Relaxed crystal structures

Mg2PtO4 (Cmmm), relaxed in r2SCAN:
{"group": "Cmmm", "cell": {"a": 5.961, "b": 8.526, "c": 3.045}, "sites": [["Pt", "2a", 0, 0, 0], ["Mg", "4f", 0.25, 0.25, 0.5], ["O", "4h", 0.2223, 0, 0.5], ["O", "4i", 0, 0.2378, 0]]}

Mg3PtO5 (C2/m), relaxed in r2SCAN:
{"group": "C2/m", "cell": {"a": 21.37, "b": 3.029, "c": 5.998, "beta": 98.09}, "sites": [["Mg", "2a", 0, 0, 0], ["Mg", "2c", 0, 0, 0.5], ["Mg", "4i", 0.198, 0, 0.0772], ["Mg", "4i", 0.1979, 0, 0.6179], ["Pt", "4i", 0.1011, 0.5, 0.3018], ["O", "4i", 0.0056, 0.5, 0.2525], ["O", "4i", 0.1, 0, 0.0795], ["O", "4i", 0.0995, 0, 0.5222], ["O", "4i", 0.1979, 0.5, 0.3531], ["O", "4i", 0.2055, 0.5, 0.8478]]}

Mg2PtO4 (Pbam), relaxed in r2SCAN:
{"group": "Pbam", "cell": {"a": 5.194, "b": 9.138, "c": 3.012}, "sites": [["Pt", "2a", 0, 0, 0], ["Mg", "4h", 0.065, 0.3166, 0.5], ["O", "4h", 0.2502, 0.0373, 0.5], ["O", "4g", 0.3492, 0.2955, 0]]}

Sr2HfO4 (I4/mmm), relaxed in r2SCAN:
{"group": "I4/mmm", "cell": {"a": 4.09, "c": 12.745}, "sites": [["Hf", "2a", 0, 0, 0], ["Sr", "4e", 0, 0, 0.3526], ["O", "4c", 0, 0.5, 0], ["O", "4e", 0, 0, 0.1643]]}
